Relaxed structures: I41/amd TiO2(112) on R-3m CdCN2(01-12)

2 cells of TiO2(112) on 3 of CdCN2(01-12), with [1-10] along [01-1-1]; the film is strained by −1.5% and −2.9% in the plane and +2.6% along its normal. The learned potential PET-MAD placed the film on the substrate, for up to three pairs of terminations. DFT then relaxed up to 6 Å on each side of the interface, with the rest of the substrate held and the rest of the film rigid, and the same atoms of each slab alone.

The interface (21 C, 21 Cd, 42 N, 64 O and 32 Ti atoms), relaxed in r2SCAN+rVV10:
180
Lattice="0 5.2726 0 -10.5986 0 0 0 0 51.2" pbc="T T F"
N -8.829 1.879 6.662
N -5.296 1.879 6.662
N -1.763 1.879 6.662
C -8.829 0.704 6.974
C -5.296 0.704 6.974
C -1.764 0.704 6.974
Cd -10.595 3.27 7.061
Cd -7.062 3.27 7.061
Cd -3.53 3.27 7.061
N -8.83 4.783 7.311
N -5.297 4.783 7.311
N -1.764 4.783 7.311
N -7.067 3.132 9.413
N -3.534 3.132 9.413
N -0.001 3.132 9.413
Cd -8.833 4.621 9.75
Cd -5.3 4.621 9.75
Cd -1.768 4.621 9.75
C -7.066 1.978 9.821
C -3.533 1.978 9.821
C 0 1.978 9.821
N -7.065 0.822 10.228
N -3.532 0.822 10.228
N 0.001 0.822 10.228
N -8.832 4.309 12.111
N -5.299 4.309 12.111
N -1.766 4.309 12.111
Cd -7.066 0.538 12.586
Cd -3.533 0.538 12.586
Cd 0 0.538 12.586
C -8.832 3.175 12.586
C -5.299 3.175 12.586
C -1.766 3.175 12.586
N -8.832 2.04 13.062
N -5.299 2.04 13.062
N -1.766 2.04 13.062
N -7.066 0.22 14.932
N -3.533 0.22 14.932
N 0 0.22 14.932
Cd -8.832 1.722 15.408
Cd -5.299 1.722 15.408
Cd -1.766 1.722 15.408
C -7.066 4.358 15.408
C -3.533 4.358 15.408
C 0 4.358 15.408
N -7.066 3.224 15.884
N -3.533 3.224 15.884
N 0 3.224 15.884
N -8.832 1.403 17.753
N -5.299 1.403 17.753
N -1.766 1.403 17.753
C -8.832 0.269 18.229
C -5.299 0.269 18.229
C -1.766 0.269 18.229
Cd -7.066 2.905 18.229
Cd -3.533 2.905 18.229
Cd 0 2.905 18.229
N -8.832 4.407 18.705
N -5.299 4.407 18.705
N -1.766 4.407 18.705
N -7.058 2.619 20.539
N -3.531 2.624 20.568
N -0.027 2.555 20.618
C -7.14 1.467 20.954
C -3.456 1.475 20.988
Cd -8.852 4.039 21.039
Cd -5.307 4.179 21
Cd -1.752 4.043 21.11
C -0.024 1.454 21.161
N -7.215 0.318 21.372
N -3.389 0.326 21.412
N -0.022 0.343 21.689
N -5.343 3.979 23.292
C -5.329 2.748 23.448
N -8.794 3.705 23.39
N -5.317 1.552 23.535
N -1.823 3.775 23.56
Cd -7.082 0.108 23.715
Cd -3.594 0.145 23.729
Cd -10.437 5.224 23.917
C -8.768 2.647 24.024
C -2.197 2.921 24.369
N -8.754 1.584 24.642
N -2.631 2.098 25.166
O -0.932 0.257 25.802
O -6.376 0.457 25.878
O -3.675 4.835 25.925
O -8.922 4.577 26.137
Ti -2.522 0.817 26.736
Ti -7.909 0.685 26.892
Ti -5.185 4.824 27.001
Ti -10.475 4.727 27.095
O -9.646 0.707 28.047
O -4.318 0.732 27.975
O -7.783 2.289 28.106
O -2.454 2.257 28.144
O -10.474 3.196 28.149
O -5.127 3.284 28.111
O -1.696 4.937 28.053
O -6.976 4.968 28.118
Ti -6.745 3.459 29.232
Ti -1.477 3.506 29.229
Ti -9.377 2.091 29.313
Ti -4.056 2.089 29.269
O -5.782 2.13 30.232
O -8.44 3.438 30.243
O -3.159 3.439 30.246
O -0.472 2.159 30.284
O -9.027 0.807 30.672
O -3.736 0.811 30.659
O -6.385 4.736 30.698
O -1.097 4.756 30.685
Ti -5.436 0.868 31.656
Ti -0.137 0.868 31.656
Ti -8.088 4.704 31.652
Ti -2.788 4.704 31.652
O -7.118 0.762 32.673
O -1.818 0.762 32.673
O -9.772 4.798 32.664
O -4.473 4.798 32.664
O -10.43 2.175 33.029
O -5.131 2.175 33.029
O -7.775 3.412 33.04
O -2.476 3.412 33.04
Ti -6.814 2.068 34.045
Ti -1.514 2.068 34.045
Ti -9.461 3.504 34.049
Ti -4.162 3.504 34.049
O -8.498 2.162 35.057
O -3.199 2.162 35.057
O -5.844 3.398 35.066
O -0.545 3.398 35.066
O -6.501 0.775 35.433
O -1.202 0.775 35.433
O -9.157 4.811 35.422
O -3.857 4.811 35.422
Ti -8.188 0.868 36.442
Ti -2.888 0.868 36.442
Ti -5.54 4.704 36.438
Ti -0.241 4.704 36.438
O -7.224 4.798 37.45
O -1.925 4.798 37.45
O -9.869 0.762 37.459
O -4.57 0.762 37.459
O -7.883 2.175 37.815
O -2.583 2.175 37.815
O -10.527 3.412 37.826
O -5.227 3.412 37.826
Ti -9.566 2.068 38.831
Ti -4.266 2.068 38.831
Ti -6.914 3.504 38.835
Ti -1.614 3.504 38.835
O -5.941 2.138 39.833
O -0.642 2.138 39.833
O -8.588 3.433 39.837
O -3.288 3.433 39.837
O -9.198 0.787 40.202
O -3.898 0.787 40.202
O -6.548 4.79 40.2
O -1.249 4.79 40.2
Ti -5.604 0.796 41.208
Ti -0.304 0.796 41.208
Ti -8.254 4.777 41.207
Ti -2.955 4.777 41.207
O -7.224 0.754 42.282
O -1.925 0.754 42.282
O -9.874 4.819 42.281
O -4.575 4.819 42.281
O -10.491 2.132 42.497
O -5.192 2.132 42.497
O -7.842 3.442 42.497
O -2.543 3.442 42.497
Ti -7.029 2.273 43.546
Ti -1.729 2.273 43.546
Ti -9.678 3.301 43.546
Ti -4.378 3.301 43.546
O -8.524 2.202 44.548
O -3.225 2.202 44.548
O -5.877 3.377 44.545
O -0.578 3.377 44.545

The strained slab of I41/amd TiO2(112) alone (64 O and 32 Ti atoms), relaxed in r2SCAN+rVV10:
96
Lattice="0 5.2726 0 -10.5986 0 0 0 0 32" pbc="T T F"
O -6.461 0.729 6.7
O -1.162 0.728 6.699
O -9.112 4.849 6.698
O -3.813 4.848 6.698
Ti -7.962 0.675 7.69
Ti -2.663 0.676 7.69
Ti -5.313 4.898 7.689
Ti -0.013 4.898 7.689
O -9.81 0.777 8.767
O -4.511 0.777 8.767
O -7.161 4.79 8.762
O -1.861 4.791 8.763
O -7.792 2.201 8.941
O -2.493 2.202 8.94
O -10.44 3.37 8.94
O -5.141 3.37 8.94
Ti -9.395 2.128 10.03
Ti -4.096 2.128 10.03
Ti -6.744 3.445 10.033
Ti -1.445 3.446 10.033
O -5.808 2.149 11.036
O -0.509 2.149 11.036
O -8.457 3.422 11.038
O -3.157 3.422 11.038
O -9.06 0.806 11.412
O -3.76 0.806 11.412
O -6.412 4.772 11.407
O -1.113 4.772 11.407
Ti -5.446 0.869 12.412
Ti -0.146 0.869 12.412
Ti -8.097 4.705 12.408
Ti -2.798 4.705 12.408
O -7.127 0.763 13.429
O -1.828 0.763 13.429
O -9.782 4.799 13.419
O -4.482 4.799 13.419
O -10.44 2.176 13.784
O -5.141 2.176 13.784
O -7.785 3.413 13.795
O -2.485 3.413 13.795
Ti -6.823 2.069 14.801
Ti -1.524 2.069 14.801
Ti -9.471 3.505 14.805
Ti -4.172 3.505 14.805
O -8.508 2.163 15.812
O -3.208 2.163 15.812
O -5.853 3.4 15.822
O -0.554 3.4 15.822
O -6.511 0.776 16.188
O -1.212 0.776 16.188
O -9.166 4.812 16.177
O -3.867 4.812 16.177
Ti -8.197 0.869 17.198
Ti -2.898 0.869 17.198
Ti -5.55 4.705 17.194
Ti -0.25 4.705 17.194
O -9.879 0.763 18.215
O -4.58 0.763 18.215
O -7.234 4.799 18.205
O -1.935 4.799 18.205
O -7.892 2.176 18.57
O -2.593 2.176 18.57
O -10.536 3.413 18.581
O -5.237 3.413 18.581
Ti -9.575 2.069 19.587
Ti -4.276 2.069 19.587
Ti -6.923 3.505 19.591
Ti -1.624 3.505 19.591
O -5.95 2.139 20.588
O -0.651 2.139 20.588
O -8.597 3.434 20.592
O -3.298 3.434 20.592
O -9.207 0.788 20.958
O -3.908 0.788 20.958
O -6.558 4.791 20.955
O -1.259 4.791 20.955
Ti -5.613 0.797 21.963
Ti -0.314 0.797 21.963
Ti -8.264 4.778 21.963
Ti -2.964 4.778 21.963
O -7.234 0.755 23.037
O -1.934 0.755 23.037
O -9.884 4.82 23.037
O -4.585 4.82 23.037
O -10.501 2.134 23.252
O -5.202 2.134 23.252
O -7.852 3.443 23.253
O -2.553 3.443 23.253
Ti -7.038 2.274 24.302
Ti -1.739 2.274 24.302
Ti -9.687 3.302 24.302
Ti -4.388 3.302 24.302
O -8.534 2.203 25.304
O -3.234 2.203 25.304
O -5.886 3.378 25.3
O -0.587 3.378 25.3
